Relaxed structures: Cmcm SnSe(010) on Fm-3m Rb2O(100)

5 cells of SnSe(010) on 4 of Rb2O(100), with [201] along [011]; the film is strained by +0.3% and −0.3% in the plane and +0.2% along its normal. The learned potential PET-MAD placed the film on the substrate, for up to three pairs of terminations. DFT then relaxed up to 6 Å on each side of the interface, with the rest of the substrate held and the rest of the film rigid, and the same atoms of each slab alone.

The interface (24 O, 48 Rb, 40 Se and 40 Sn atoms), relaxed in r2SCAN+rVV10:
152
Lattice="9.4834 0 0 0 9.4834 0 0 0 57.6" pbc="T T F"
Rb 2.387 0.019 7.088
Rb 7.129 0.019 7.088
Rb 2.387 4.761 7.088
Rb 7.129 4.761 7.088
O 2.364 2.385 8.565
O 7.105 2.385 8.565
O 2.364 7.127 8.565
O 7.105 7.127 8.565
Rb 4.737 2.374 9.94
Rb 9.478 2.374 9.94
Rb 4.737 7.116 9.94
Rb 9.478 7.116 9.94
Rb 2.367 0.004 10.394
Rb 7.109 0.004 10.394
Rb 2.367 4.746 10.394
Rb 7.109 4.746 10.394
O 4.735 0.003 11.931
O 9.477 0.003 11.931
O 4.735 4.745 11.931
O 9.477 4.745 11.931
Rb 2.371 0 13.579
Rb 7.113 0 13.579
Rb 0 2.371 13.579
Rb 4.742 2.371 13.579
Rb 2.371 4.742 13.579
Rb 7.113 4.742 13.579
Rb 0 7.113 13.579
Rb 4.742 7.113 13.579
O 2.371 2.371 15.255
O 7.113 2.371 15.255
O 2.371 7.113 15.255
O 7.113 7.113 15.255
Rb 2.371 0 16.931
Rb 7.113 0 16.931
Rb 0 2.371 16.931
Rb 4.742 2.371 16.931
Rb 2.371 4.742 16.931
Rb 7.113 4.742 16.931
Rb 0 7.113 16.931
Rb 4.742 7.113 16.931
O 0 0 18.608
O 4.742 0 18.608
O 0 4.742 18.608
O 4.742 4.742 18.608
Rb 2.371 0 20.284
Rb 7.113 0 20.284
Rb 0 2.371 20.284
Rb 4.742 2.371 20.284
Rb 2.371 4.742 20.284
Rb 7.113 4.742 20.284
Rb 0 7.113 20.284
Rb 4.742 7.113 20.284
O 2.361 2.369 21.9
O 7.1 2.374 21.911
O 2.379 7.113 21.892
O 7.119 7.109 21.91
Rb 9.452 2.333 23.493
Rb 4.723 2.403 23.494
Rb 0.009 7.062 23.484
Rb 4.766 7.17 23.478
Rb 2.359 9.473 23.81
Rb 7.106 4.742 23.869
Rb 2.378 4.75 23.874
Rb 7.112 0.003 23.989
O 4.684 0.229 25.181
O 0.009 4.519 25.164
O 4.751 5.009 25.192
O 0.036 9.226 25.195
Rb 4.424 7.486 26.745
Rb 0.436 1.899 26.761
Rb 4.905 2.88 26.796
Rb 9.234 6.696 26.77
Sn 2.745 4.838 29.843
Sn 4.686 0.969 29.926
Sn 8.425 3.01 29.924
Sn 6.584 6.716 29.885
Sn 0.884 8.68 29.893
Se 7.719 0.194 30.084
Se 2.027 2.072 30.071
Se 5.796 3.995 30.116
Se 0.118 5.872 30.145
Se 3.92 7.751 30.161
Se 2.941 4.912 32.538
Se 4.847 1.12 32.603
Se 8.638 3.036 32.596
Se 6.753 6.82 32.559
Se 1.065 8.72 32.576
Sn 7.503 0.099 32.851
Sn 1.793 2.004 32.856
Sn 5.563 3.881 32.883
Sn 9.381 5.799 32.91
Sn 3.689 7.66 32.923
Sn 3.01 0.161 35.781
Sn 6.803 2.057 35.781
Sn 1.113 3.954 35.781
Sn 4.907 5.851 35.781
Sn 8.7 7.747 35.781
Se 0.169 1.112 36.028
Se 3.962 3.008 36.028
Se 7.755 4.905 36.028
Se 2.065 6.802 36.028
Se 5.859 8.698 36.028
Se 3.013 0.163 38.488
Se 6.807 2.059 38.488
Se 1.117 3.956 38.488
Se 4.91 5.853 38.488
Se 8.703 7.749 38.488
Sn 0.168 1.107 38.736
Sn 3.961 3.003 38.736
Sn 7.754 4.9 38.736
Sn 2.064 6.797 38.736
Sn 5.858 8.693 38.736
Sn 4.907 1.109 41.663
Sn 8.7 3.006 41.663
Sn 3.01 4.902 41.663
Sn 6.803 6.799 41.663
Sn 1.113 8.695 41.663
Se 7.755 0.163 41.909
Se 2.065 2.06 41.909
Se 5.859 3.957 41.909
Se 0.169 5.853 41.909
Se 3.962 7.75 41.909
Se 4.91 1.111 44.369
Se 8.703 3.008 44.369
Se 3.013 4.904 44.369
Se 6.807 6.801 44.369
Se 1.117 8.698 44.369
Sn 7.754 0.158 44.617
Sn 2.064 2.055 44.617
Sn 5.858 3.952 44.617
Sn 0.168 5.848 44.617
Sn 3.961 7.745 44.617
Sn 2.64 0.001 47.578
Sn 6.433 1.898 47.578
Sn 0.743 3.795 47.578
Sn 4.537 5.691 47.578
Sn 8.33 7.588 47.578
Se 0.021 1.069 47.824
Se 3.814 2.966 47.824
Se 7.608 4.863 47.824
Se 1.918 6.759 47.824
Se 5.711 8.656 47.824
Se 2.878 0.122 50.278
Se 6.671 2.019 50.278
Se 0.981 3.915 50.278
Se 4.774 5.812 50.278
Se 8.568 7.709 50.278
Sn 9.345 0.947 50.531
Sn 3.655 2.844 50.531
Sn 7.448 4.74 50.531
Sn 1.758 6.637 50.531
Sn 5.551 8.534 50.531

The strained slab of Cmcm SnSe(010) alone (40 Se and 40 Sn atoms), relaxed in r2SCAN+rVV10:
80
Lattice="9.4834 0 0 0 9.4834 0 0 0 34.56" pbc="T T F"
Sn 4.677 0.985 6.971
Sn 8.47 2.882 6.971
Sn 2.781 4.778 6.97
Sn 6.575 6.674 6.972
Sn 0.884 8.572 6.971
Se 7.711 0.138 7.215
Se 2.02 2.035 7.214
Se 5.814 3.932 7.214
Se 0.126 5.828 7.215
Se 3.918 7.725 7.215
Se 4.862 1.086 9.67
Se 8.655 2.983 9.67
Se 2.965 4.88 9.67
Se 6.759 6.777 9.672
Se 1.069 8.674 9.671
Sn 7.5 0.036 9.926
Sn 1.81 1.933 9.925
Sn 5.604 3.829 9.925
Sn 9.398 5.726 9.925
Sn 3.707 7.622 9.926
Sn 3.034 0.279 12.865
Sn 6.827 2.176 12.865
Sn 1.137 4.073 12.865
Sn 4.93 5.969 12.865
Sn 8.724 7.866 12.865
Se 0.192 1.23 13.112
Se 3.986 3.127 13.112
Se 7.779 5.024 13.112
Se 2.089 6.921 13.112
Se 5.882 8.817 13.112
Se 3.037 0.281 15.572
Se 6.83 2.178 15.572
Se 1.141 4.075 15.572
Se 4.934 5.971 15.572
Se 8.727 7.868 15.572
Sn 0.191 1.226 15.82
Sn 3.985 3.122 15.82
Sn 7.778 5.019 15.82
Sn 2.088 6.916 15.82
Sn 5.881 8.812 15.82
Sn 4.93 1.228 18.747
Sn 8.724 3.124 18.747
Sn 3.034 5.021 18.747
Sn 6.827 6.918 18.747
Sn 1.137 8.814 18.747
Se 7.779 0.282 18.993
Se 2.089 2.179 18.993
Se 5.882 4.076 18.993
Se 0.192 5.972 18.993
Se 3.986 7.869 18.993
Se 4.934 1.23 21.453
Se 8.727 3.127 21.453
Se 3.037 5.023 21.453
Se 6.83 6.92 21.453
Se 1.141 8.817 21.453
Sn 7.778 0.277 21.701
Sn 2.088 2.174 21.701
Sn 5.881 4.071 21.701
Sn 0.191 5.967 21.701
Sn 3.985 7.864 21.701
Sn 2.664 0.12 24.662
Sn 6.457 2.017 24.662
Sn 0.767 3.913 24.662
Sn 4.561 5.81 24.662
Sn 8.354 7.707 24.662
Se 0.045 1.188 24.908
Se 3.838 3.085 24.908
Se 7.632 4.982 24.908
Se 1.942 6.878 24.908
Se 5.735 8.775 24.908
Se 2.902 0.241 27.362
Se 6.695 2.138 27.362
Se 1.005 4.034 27.362
Se 4.798 5.931 27.362
Se 8.592 7.828 27.362
Sn 9.369 1.066 27.615
Sn 3.678 2.963 27.615
Sn 7.472 4.859 27.615
Sn 1.782 6.756 27.615
Sn 5.575 8.653 27.615
